Relaxed structures from a DFT study of an O vacancy near the interface of amorphous HfO2 on amorphous InGaZn4O7

They can include metastable forms and reference structures, such as a clean host or a free molecule. Learned potentials proposed many of the starting structures, and made any amorphous part.

A periodic cell (Ga11Hf40In11O156Zn44, charge +1, net moment 1 μB), relaxed in HSE06:
262
Lattice="11 0 0 0 11 0 0 0 26.5684" pbc="T T T"
O 4.404 8.634 0.102
O 2.953 6.506 0.632
O 10.953 7.131 0.559
In 1.467 2.54 0.846
O 6.795 8.998 0.881
O 9.725 9.517 0.903
Zn 0.162 10.816 1.049
Zn 7.344 7.125 1.105
O 6.164 5.568 1.316
Zn 2.839 8.414 1.337
Zn 5.891 1.818 1.421
O 5.144 0.005 1.508
O 1.316 4.504 1.469
O 1.853 9.995 1.532
In 7.994 10.543 1.552
Zn 4.402 6.04 1.926
O 10.861 1.62 2.023
Zn 3.312 0.097 2.189
Zn 10.179 7.941 2.195
O 7.811 1.458 2.287
Zn 5.557 9.202 2.437
O 2.61 1.905 2.495
O 5.387 3.253 2.607
O 8.87 4.143 2.722
Zn 6.899 4.398 2.706
Ga 9.294 2.384 2.765
O 8.428 7.279 2.798
O 4.251 7.871 2.796
Zn 1.484 5.208 3.214
O 3.46 5.499 3.638
O 7.037 9.981 3.563
Zn 0.975 1.906 3.727
In 3.722 3.251 3.742
O 0.107 6.503 3.68
O 10.283 9.168 3.976
O 3.962 10.582 4.041
In 9.017 5.737 4.132
Zn 5.764 0.231 4.391
Zn 8.22 8.719 4.427
O 9.969 1.909 4.504
O 1.728 3.586 4.47
Ga 3.725 7.188 4.463
O 7.052 4.929 4.641
O 2.192 8.334 4.678
Zn 10.176 10.959 4.733
Ga 0.39 7.915 4.846
O 4.99 2.086 5.044
O 1.273 0.34 5.123
Ga 2.714 10.051 5.205
Zn 6.313 3.404 5.48
O 8.275 7.241 5.7
O 5.028 7.434 5.716
Zn 0.957 4.7 5.943
O 9.963 4.98 5.891
O 8.819 10.53 6.033
Zn 9.524 3.067 6.087
Zn 6.471 6.165 6.098
O 5.979 10.877 6.408
O 2.175 6.076 6.532
Ga 1.169 1.374 6.671
Zn 4.631 1.317 6.77
O 7.715 2.484 6.756
Zn 5.351 9.017 6.8
Ga 7.604 0.598 6.94
O 0.407 2.995 6.943
O 5.296 4.511 6.9
O 3.324 9.556 6.915
In 9.338 6.532 7.367
O 2.827 1.171 7.454
Zn 3.638 5.234 7.507
Zn 9.735 9.974 7.639
Zn 2.163 7.616 7.7
O 0.167 0.293 7.774
O 7.531 5.566 8.002
In 6.539 3.674 8.431
O 6.339 8.375 8.403
O 5.276 1.99 8.49
Ga 2.648 10.468 8.487
O 9.454 8.363 8.643
O 8.119 0.165 8.659
Zn 0.607 3.893 8.734
O 10.599 5.557 8.733
O 1.484 9.037 8.794
O 3.597 6.872 8.934
O 2.579 4.132 8.951
Zn 3.303 2.356 9.217
Ga 0.277 0.939 9.504
Zn 4.644 8.389 9.557
In 6.691 6.456 9.677
O 4.139 10.245 9.656
O 10.66 2.587 9.839
In 7.633 9.36 9.819
Zn 5.497 0.722 9.908
O 2.063 0.773 9.886
O 5.354 4.863 10.065
In 10.961 8.89 10.247
Zn 8.3 1.351 10.348
O 7.378 3.104 10.377
O 10.215 10.816 10.42
In 3.32 5.478 10.499
Ga 10.256 5.897 10.481
O 8.412 6.099 10.886
O 6.053 7.988 10.922
O 6.89 0.017 11.004
O 4.177 2.026 11.003
O 0.528 7.088 11.037
Zn 5.613 3.356 11.405
O 8.906 8.845 11.428
Zn 8.419 4.242 11.633
In 3.25 10.908 11.593
O 10.419 4.539 11.725
Zn 10.756 2.612 11.808
O 1.553 9.733 11.935
O 2.324 4.536 12.083
O 3.705 6.888 12.101
Zn 2.03 7.897 12.186
Zn 9.448 10.582 12.224
O 9.065 1.558 12.26
Zn 2.785 2.618 12.415
Zn 8.289 7.39 12.555
O 4.722 9.744 12.593
Ga 5.137 7.938 12.662
Zn 6.388 10.774 12.911
O 1.029 1.799 12.966
Zn 0.516 5.425 13.109
O 5.14 3.997 13.183
O 3.7 0.947 13.429
O 6.548 7.004 13.441
O 8.167 4.065 13.547
Zn 3.465 5.085 13.644
O 6.526 1.598 13.746
Zn 1.009 10.837 13.726
Ga 8.262 2.236 13.842
O 1.376 7.074 13.792
O 9.547 6.63 13.875
O 10.191 9.931 13.868
Zn 6.494 5.065 13.992
O 7.189 9.576 14.244
O 2.954 3.179 14.418
Zn 10.734 8.09 14.361
O 10.912 4.229 14.639
Zn 4.074 10.258 14.625
Hf 4.808 2.231 14.683
O 4.518 8.182 14.693
O 2.187 9.7 14.88
Hf 1.133 2.667 14.988
O 9.293 1.495 15.165
Hf 9.274 5.238 15.365
Hf 2.57 7.696 15.435
Hf 8.737 10.309 15.374
O 3.103 5.742 15.451
Hf 6.514 7.823 15.543
O 0.971 0.831 15.59
O 7.271 5.872 15.625
O 4.761 0.67 15.997
O 5.1 3.748 16.038
O 8.466 8.33 16.112
O 8.19 3.737 16.225
O 0.649 7.919 16.166
O 7.524 0.448 16.537
O 10.256 9.97 16.606
O 1.808 3.296 16.804
Hf 1.31 10.264 16.876
O 5.392 6.575 17.009
O 5.861 9.102 16.993
Hf 3.369 4.609 17.133
O 9.821 6.016 17.131
Hf 8.718 2.049 17.224
O 2.908 8.764 17.182
Hf 6.594 4.697 17.381
Hf 10.101 8.025 17.48
Hf 5.841 0.065 17.667
O 1.933 0.696 18.073
O 10.232 3.494 18.057
Hf 4.477 7.919 18.191
O 10.146 1.015 18.284
O 7.237 2.851 18.327
O 2.975 6.22 18.303
Hf 0.891 2.297 18.515
O 4.876 4.254 18.493
O 0.33 9.39 18.643
O 7.677 5.791 18.733
O 8.747 8.662 18.916
O 7.491 0.288 18.998
O 4.733 9.872 18.964
O 5.079 1.48 19.201
O 2.314 3.799 19.191
Hf 9.542 5.082 19.189
O 0.3 6.862 19.327
Hf 9.352 10.601 19.572
O 5.641 7.422 19.832
Hf 4.174 3.221 20.089
Hf 1.845 5.676 20.071
Hf 7.195 1.979 20.316
Hf 7.662 7.69 20.301
O 8.641 3.624 20.376
Hf 1.064 8.761 20.374
O 0.618 1.994 20.516
O 2.759 7.565 20.599
O 2.389 10.301 20.569
Hf 4.346 10.965 20.551
O 10.939 4.67 20.726
O 8.973 1.117 20.842
O 8.982 6.394 20.918
O 5.886 3.408 21.1
O 10.869 10.334 21.051
O 3.319 1.659 21.172
O 3.552 4.979 21.18
O 8.346 9.511 21.284
O 6.149 0.513 21.423
Hf 10 2.729 21.573
Hf 4.688 7.39 21.666
Hf 1.571 0.709 21.834
O 4.711 9.443 21.888
O 10.946 7.984 22.07
O 6.708 7.983 22.159
O 1.397 5.952 22.305
Hf 10.222 5.889 22.447
O 5.726 5.887 22.64
O 7.844 2.535 22.658
Hf 6.592 10.039 22.71
O 10.837 1.158 22.943
Hf 9.883 9.865 22.852
O 1.73 3.273 22.971
Hf 6.533 4.075 22.957
O 1.61 9.73 23.007
Hf 2.951 4.693 23.134
O 10.294 3.946 23.193
O 3.552 7.295 23.349
O 8.27 5.499 23.421
Hf 1.521 7.713 23.47
O 4.615 3.493 23.625
O 8.278 10.889 23.551
O 2.355 1.006 23.774
O 8.83 8.281 23.795
Hf 7.114 7.082 24.095
O 5.725 0.604 24.231
Hf 0.537 2.482 24.486
O 10.956 6.729 24.489
O 6.049 8.898 24.489
Hf 7.755 1.519 24.634
O 10.775 9.678 24.746
O 2.454 5.702 24.85
Hf 4.052 1.901 24.851
O 7.174 3.586 24.95
Zn 9.135 4.149 24.884
Hf 1.833 10.451 24.987
O 9.538 2.114 25.096
O 5.598 6.131 25.25
O 2.148 8.433 25.281
Hf 3.916 7.181 25.441
O 2.392 2.918 25.594
Hf 9.848 8.105 25.649
O 3.658 0.038 25.744
O 10.987 4.117 25.742
O 8.193 7 25.911
O 0.818 0.897 26.05
Hf 5.561 10.208 26.037
Zn 5.909 4.416 26.248
O 7.279 0.412 26.305
O 5.101 2.625 26.374
Hf 1.087 5.659 26.391

A periodic cell (Ga11Hf40In11O156Zn44, charge +1, net moment 1 μB), relaxed in HSE06:
262
Lattice="11 0 0 0 11 0 0 0 26.5684" pbc="T T T"
O 4.408 8.63 0.102
O 2.956 6.501 0.631
O 10.956 7.125 0.558
In 1.469 2.538 0.842
O 6.8 8.99 0.88
O 9.727 9.51 0.899
Zn 0.166 10.809 1.046
Zn 7.342 7.117 1.095
O 6.168 5.562 1.316
Zn 2.843 8.407 1.338
Zn 5.894 1.813 1.416
O 1.316 4.501 1.468
O 1.855 9.987 1.534
In 7.998 10.538 1.548
O 5.151 10.999 1.507
Zn 4.405 6.034 1.924
O 10.864 1.612 2.023
Zn 3.316 0.091 2.18
Zn 10.175 7.932 2.183
O 7.812 1.449 2.292
Zn 5.558 9.196 2.433
O 2.615 1.899 2.487
O 5.39 3.25 2.598
O 8.877 4.134 2.717
Zn 6.903 4.391 2.705
Ga 9.297 2.375 2.764
O 8.43 7.26 2.796
O 4.254 7.862 2.799
Zn 1.487 5.202 3.213
O 3.462 5.49 3.635
O 7.048 9.969 3.561
Zn 0.983 1.89 3.72
In 3.728 3.244 3.736
O 0.111 6.501 3.692
O 10.27 9.168 3.962
O 3.968 10.579 4.032
In 9.028 5.718 4.133
Zn 5.771 0.224 4.38
Zn 8.207 8.672 4.397
O 9.964 1.896 4.506
O 1.73 3.575 4.463
Ga 3.728 7.175 4.466
O 7.063 4.912 4.643
O 2.197 8.331 4.67
Zn 10.154 10.956 4.72
Ga 0.394 7.932 4.827
O 5 2.082 5.032
O 1.271 0.321 5.11
Ga 2.725 10.046 5.2
Zn 6.334 3.383 5.483
O 8.288 7.222 5.699
O 5.044 7.422 5.706
Zn 0.973 4.695 5.941
O 9.974 4.966 5.891
Zn 9.536 3.051 6.1
Zn 6.469 6.14 6.099
O 8.863 10.49 6.091
O 5.991 10.867 6.384
O 2.196 6.076 6.515
Ga 1.171 1.372 6.651
Zn 4.642 1.318 6.757
O 7.729 2.455 6.752
Zn 5.383 9.003 6.792
Ga 7.632 0.56 6.945
O 0.427 3.001 6.938
O 5.298 4.494 6.898
O 3.34 9.521 6.903
O 2.83 1.14 7.413
In 9.328 6.49 7.373
Zn 3.639 5.219 7.515
Zn 9.97 9.779 7.494
O 0.09 0.342 7.729
Zn 2.197 7.635 7.669
O 7.527 5.536 8.004
In 6.529 3.651 8.439
O 6.365 8.353 8.399
O 5.233 1.99 8.503
Ga 2.669 10.464 8.464
O 9.469 8.351 8.639
O 7.76 0.233 8.74
Zn 0.626 3.892 8.734
O 10.605 5.548 8.731
O 1.423 9.076 8.702
O 3.588 6.887 8.936
O 2.591 4.126 8.952
Zn 3.316 2.336 9.236
Ga 0.252 0.935 9.473
Zn 4.674 8.38 9.555
O 4.178 10.247 9.611
Zn 5.726 0.539 9.656
In 6.689 6.433 9.68
O 2.045 0.741 9.836
O 10.687 2.592 9.843
In 7.704 9.324 9.817
O 5.34 4.852 10.06
In 0.008 8.92 10.278
Zn 8.259 1.35 10.427
O 7.362 3.108 10.397
O 10.137 10.82 10.352
In 3.309 5.484 10.5
Ga 10.276 5.912 10.48
O 8.425 6.102 10.875
O 6.082 7.981 10.918
O 4.089 2.051 11.046
O 0.577 7.091 11.003
O 6.915 10.96 11.081
Zn 5.581 3.312 11.398
O 8.97 8.813 11.432
Zn 8.422 4.253 11.635
In 3.319 10.962 11.556
O 10.422 4.552 11.725
Zn 10.762 2.625 11.805
O 1.589 9.757 11.878
O 2.302 4.574 12.102
O 3.724 6.89 12.095
Zn 2.064 7.923 12.185
Zn 9.436 10.58 12.215
O 9.083 1.564 12.279
Zn 2.758 2.646 12.418
Zn 8.303 7.377 12.557
O 4.714 9.733 12.58
Ga 5.154 7.939 12.652
Zn 6.372 10.771 12.945
O 1.026 1.803 12.97
Zn 0.55 5.425 13.104
O 5.146 3.995 13.181
O 6.559 7.004 13.439
O 3.714 0.927 13.459
O 8.178 4.071 13.55
Zn 3.485 5.087 13.646
Zn 1.028 10.849 13.71
O 6.536 1.603 13.766
O 1.386 7.098 13.778
Ga 8.27 2.244 13.857
O 9.557 6.637 13.882
O 10.203 9.944 13.856
Zn 6.498 5.062 13.991
O 7.193 9.571 14.26
O 2.955 3.18 14.411
Zn 10.744 8.1 14.357
O 10.923 4.238 14.639
Zn 4.068 10.255 14.621
Hf 4.809 2.226 14.687
O 4.527 8.188 14.696
O 2.179 9.698 14.869
Hf 1.137 2.671 14.993
O 9.307 1.501 15.174
Hf 9.282 5.241 15.364
O 3.102 5.744 15.448
Hf 2.575 7.697 15.428
Hf 8.75 10.31 15.374
Hf 6.524 7.826 15.542
O 0.984 0.835 15.593
O 7.277 5.874 15.624
O 4.769 0.674 16.014
O 5.1 3.755 16.04
O 8.478 8.331 16.114
O 8.197 3.739 16.225
O 0.656 7.906 16.166
O 7.537 0.443 16.54
O 10.271 9.966 16.598
O 1.818 3.3 16.807
Hf 1.32 10.266 16.875
O 5.393 6.57 17.008
O 5.874 9.097 17
Hf 3.378 4.615 17.133
O 9.825 6.013 17.136
Hf 8.726 2.05 17.226
O 2.917 8.769 17.174
Hf 6.598 4.698 17.379
Hf 10.111 8.023 17.477
Hf 5.85 0.062 17.667
O 1.941 0.697 18.076
O 10.238 3.492 18.06
Hf 4.482 7.919 18.186
O 10.154 1.011 18.283
O 7.243 2.852 18.327
O 2.98 6.223 18.307
Hf 0.9 2.296 18.515
O 4.882 4.255 18.496
O 0.339 9.389 18.64
O 7.679 5.794 18.737
O 8.757 8.661 18.917
O 7.498 0.288 19
O 4.736 9.872 18.963
O 5.088 1.479 19.206
O 2.32 3.798 19.195
Hf 9.545 5.081 19.189
O 0.307 6.862 19.331
Hf 9.358 10.6 19.572
O 5.642 7.42 19.831
Hf 4.18 3.219 20.088
Hf 1.851 5.675 20.073
Hf 7.2 1.977 20.315
Hf 7.665 7.684 20.294
O 8.645 3.622 20.378
Hf 1.068 8.759 20.372
O 0.623 1.991 20.516
O 2.76 7.562 20.608
O 2.395 10.299 20.57
Hf 4.351 10.963 20.551
O 10.943 4.668 20.726
O 8.979 1.115 20.843
O 8.987 6.392 20.917
O 10.874 10.331 21.05
O 5.891 3.406 21.102
O 3.324 1.656 21.172
O 3.56 4.979 21.182
O 8.35 9.509 21.284
O 6.155 0.51 21.424
Hf 10.005 2.727 21.571
Hf 4.692 7.385 21.664
Hf 1.576 0.707 21.833
O 4.718 9.438 21.886
O 10.951 7.98 22.07
O 6.715 7.976 22.155
O 1.402 5.945 22.307
Hf 10.226 5.885 22.446
O 5.731 5.884 22.645
O 7.849 2.531 22.661
Hf 6.6 10.031 22.705
Hf 9.887 9.862 22.849
O 10.841 1.154 22.942
O 1.734 3.266 22.968
Hf 6.537 4.07 22.957
O 1.614 9.726 23.007
Hf 2.955 4.687 23.133
O 10.3 3.941 23.193
O 8.275 5.493 23.42
O 3.559 7.293 23.35
Hf 1.529 7.71 23.466
O 4.619 3.488 23.625
O 8.282 10.883 23.553
O 2.359 1.002 23.774
O 8.835 8.275 23.792
Hf 7.118 7.077 24.091
O 5.728 0.601 24.233
Hf 0.54 2.477 24.484
O 10.963 6.724 24.489
O 6.056 8.894 24.487
Hf 7.76 1.514 24.631
O 10.778 9.675 24.746
Hf 4.056 1.895 24.849
O 2.461 5.696 24.849
Zn 9.139 4.144 24.884
O 7.178 3.582 24.951
Hf 1.836 10.446 24.986
O 9.542 2.109 25.097
O 5.603 6.128 25.252
O 2.15 8.428 25.28
Hf 3.92 7.176 25.441
O 2.395 2.914 25.591
Hf 9.853 8.1 25.642
O 3.661 0.033 25.745
O 10.991 4.112 25.742
O 8.199 6.994 25.908
Hf 5.565 10.204 26.032
O 0.822 0.893 26.05
Zn 5.91 4.411 26.246
O 7.281 0.409 26.305
O 5.102 2.62 26.373
Hf 1.091 5.654 26.388

A periodic cell (Ga11Hf40In11O156Zn44), relaxed in HSE06:
262
Lattice="11 0 0 0 11 0 0 0 26.5684" pbc="T T T"
O 4.407 8.646 0.097
O 2.955 6.512 0.634
O 10.952 7.155 0.591
In 1.44 2.592 0.858
O 6.787 9.002 0.893
O 9.711 9.535 0.882
Zn 0.137 10.842 1.047
Zn 7.354 7.133 1.125
O 6.16 5.581 1.319
Zn 5.885 1.835 1.441
Zn 2.848 8.426 1.353
O 1.874 10.035 1.39
O 5.152 0.019 1.503
O 1.285 4.553 1.503
In 7.989 10.542 1.575
Zn 4.397 6.04 1.943
O 10.849 1.639 2.02
Zn 3.306 0.123 2.154
O 7.799 1.47 2.287
Zn 10.21 7.966 2.254
O 2.603 1.925 2.481
Zn 5.545 9.209 2.454
O 5.363 3.282 2.6
O 8.873 4.158 2.709
Zn 6.895 4.409 2.713
Ga 9.282 2.398 2.768
O 8.429 7.274 2.8
O 4.234 7.875 2.796
Zn 1.432 5.276 3.258
O 3.434 5.508 3.633
O 7.035 9.984 3.567
Zn 0.971 1.911 3.726
In 3.703 3.273 3.749
O 0.084 6.573 3.82
O 10.253 9.212 3.885
O 3.954 10.576 4
In 9.026 5.743 4.144
Zn 5.748 0.232 4.388
Zn 8.232 8.719 4.442
O 9.945 1.903 4.5
O 1.704 3.599 4.46
Ga 3.667 7.197 4.471
O 7.063 4.889 4.642
O 2.151 8.339 4.643
Zn 10.136 10.965 4.695
O 4.981 2.085 5.033
Ga 0.301 8.028 5.045
O 1.284 0.349 5.074
Ga 2.704 10.035 5.168
Zn 6.344 3.359 5.49
O 8.219 7.207 5.701
O 5.007 7.423 5.696
O 9.953 4.954 5.908
Zn 0.949 4.699 5.953
Zn 9.523 3.044 6.107
Zn 6.444 6.144 6.064
O 8.897 10.401 6.083
O 6.007 10.859 6.38
O 2.209 6.052 6.513
Ga 1.17 1.344 6.648
O 7.735 2.411 6.741
Zn 4.66 1.311 6.768
Zn 5.374 9 6.773
Ga 7.696 0.491 6.928
O 0.414 2.969 6.939
O 5.312 4.496 6.898
O 3.326 9.533 6.884
Zn 10.326 9.409 7.148
O 2.838 1.15 7.412
In 9.327 6.503 7.362
Zn 3.645 5.207 7.516
Zn 2.183 7.62 7.648
O 0.129 0.226 7.677
O 7.546 5.514 8.034
In 6.538 3.64 8.438
O 6.366 8.358 8.389
O 5.221 2.001 8.518
Ga 2.658 10.462 8.454
O 9.475 8.358 8.629
O 7.705 0.259 8.738
Zn 0.609 3.869 8.731
O 10.603 5.535 8.732
O 1.464 9.038 8.751
O 3.593 6.88 8.929
O 2.576 4.121 8.959
Zn 3.296 2.323 9.228
Ga 0.212 0.877 9.403
Zn 4.676 8.386 9.533
Zn 5.756 0.502 9.606
O 4.178 10.255 9.602
In 6.686 6.43 9.677
In 7.774 9.335 9.736
O 2.011 0.728 9.82
O 10.658 2.541 9.807
O 5.331 4.847 10.068
In 10.966 8.899 10.234
Zn 8.251 1.343 10.433
O 7.351 3.099 10.412
O 10.111 10.807 10.354
In 3.303 5.485 10.494
Ga 10.264 5.898 10.476
O 8.416 6.088 10.889
O 6.055 7.961 10.909
O 0.545 7.092 11.025
O 4.048 2.058 11.054
O 6.927 10.937 11.075
Zn 5.559 3.302 11.388
O 8.952 8.799 11.423
In 3.315 10.968 11.54
Zn 8.417 4.239 11.64
O 10.42 4.525 11.712
Zn 10.759 2.588 11.764
O 1.59 9.775 11.907
O 2.287 4.582 12.104
O 3.699 6.88 12.117
Zn 2.039 7.932 12.182
Zn 9.415 10.56 12.208
O 9.079 1.555 12.288
Zn 2.736 2.654 12.419
Zn 8.284 7.37 12.544
Ga 5.145 7.934 12.622
O 4.702 9.728 12.581
Zn 6.37 10.76 12.925
O 1.011 1.811 12.976
Zn 0.551 5.416 13.087
O 5.139 3.992 13.183
O 6.539 7.01 13.444
O 3.713 0.926 13.466
O 8.173 4.071 13.561
Zn 3.481 5.1 13.639
Zn 1.026 10.843 13.694
O 6.532 1.595 13.77
O 1.371 7.1 13.785
Ga 8.265 2.241 13.854
O 9.534 6.642 13.886
O 10.186 9.946 13.861
Zn 6.49 5.065 13.989
O 7.174 9.577 14.274
O 2.947 3.184 14.413
Zn 10.729 8.1 14.351
O 10.92 4.25 14.646
Zn 4.062 10.255 14.612
Hf 4.803 2.224 14.683
O 4.512 8.196 14.717
O 2.171 9.706 14.884
Hf 1.128 2.675 14.992
O 9.295 1.51 15.185
Hf 9.274 5.247 15.364
Hf 2.565 7.703 15.429
Hf 8.737 10.318 15.375
O 3.096 5.748 15.451
Hf 6.507 7.834 15.542
O 0.972 0.84 15.594
O 7.265 5.881 15.625
O 4.764 0.683 16.024
O 5.093 3.758 16.046
O 8.465 8.34 16.121
O 8.192 3.75 16.241
O 0.642 7.925 16.17
O 7.529 0.45 16.55
O 10.254 9.982 16.609
O 1.813 3.301 16.812
Hf 1.306 10.271 16.872
O 5.386 6.574 17.02
O 5.864 9.101 17.011
Hf 3.373 4.614 17.13
O 9.818 6.025 17.139
Hf 8.719 2.056 17.234
O 2.901 8.766 17.186
Hf 6.59 4.706 17.383
Hf 10.093 8.035 17.477
Hf 5.841 0.068 17.673
O 1.93 0.698 18.08
O 10.237 3.502 18.069
Hf 4.471 7.924 18.195
O 10.146 1.023 18.295
O 7.236 2.857 18.337
O 2.973 6.22 18.311
Hf 0.895 2.3 18.525
O 4.875 4.258 18.502
O 7.676 5.797 18.744
O 0.322 9.399 18.651
O 8.746 8.67 18.925
O 7.492 0.296 19.011
O 4.723 9.879 18.971
O 5.077 1.486 19.214
O 2.314 3.799 19.205
Hf 9.542 5.089 19.195
O 0.307 6.872 19.345
Hf 9.354 10.608 19.585
O 5.641 7.433 19.838
Hf 4.175 3.225 20.097
Hf 1.851 5.681 20.077
Hf 7.198 1.987 20.325
Hf 7.662 7.696 20.308
O 8.644 3.632 20.383
Hf 1.062 8.765 20.377
O 0.623 1.996 20.528
O 2.765 7.573 20.6
O 2.39 10.303 20.587
Hf 4.347 10.97 20.561
O 10.941 4.677 20.734
O 8.978 1.127 20.85
O 8.987 6.404 20.924
O 5.887 3.415 21.11
O 10.873 10.339 21.064
O 3.322 1.661 21.191
O 3.554 4.987 21.188
O 8.351 9.519 21.293
O 6.153 0.521 21.429
Hf 10.005 2.739 21.582
Hf 4.691 7.4 21.673
Hf 1.574 0.71 21.857
O 4.718 9.451 21.898
O 10.949 7.996 22.085
O 6.714 7.99 22.165
O 1.399 5.965 22.315
Hf 10.227 5.9 22.456
O 5.729 5.895 22.64
O 7.848 2.549 22.663
Hf 6.603 10.048 22.717
Hf 9.893 9.874 22.871
O 10.837 1.172 22.95
O 1.74 3.284 22.984
Hf 6.537 4.086 22.966
O 1.613 9.746 23.039
Hf 2.955 4.708 23.144
O 10.302 3.959 23.202
O 8.276 5.513 23.426
O 3.553 7.306 23.356
Hf 1.521 7.727 23.488
O 4.62 3.506 23.634
O 8.287 10.906 23.555
O 2.34 1.018 23.804
O 8.832 8.3 23.814
Hf 7.122 7.095 24.107
O 5.737 0.617 24.234
Hf 0.547 2.486 24.498
O 10.957 6.743 24.513
O 6.062 8.911 24.492
Hf 7.757 1.528 24.647
O 10.779 9.689 24.764
Hf 4.054 1.916 24.864
Zn 9.146 4.157 24.894
O 2.451 5.712 24.857
O 7.184 3.602 24.956
Hf 1.838 10.46 25.04
O 9.541 2.131 25.101
O 5.601 6.139 25.248
O 2.147 8.432 25.297
Hf 3.917 7.187 25.451
O 2.406 2.934 25.616
O 3.677 0.054 25.745
Hf 9.843 8.128 25.682
O 0.003 4.124 25.761
O 8.193 7.008 25.921
Hf 5.574 10.217 26.045
O 0.809 0.93 26.053
O 7.298 0.408 26.306
Zn 5.918 4.429 26.258
O 5.122 2.631 26.374
Hf 1.085 5.689 26.408
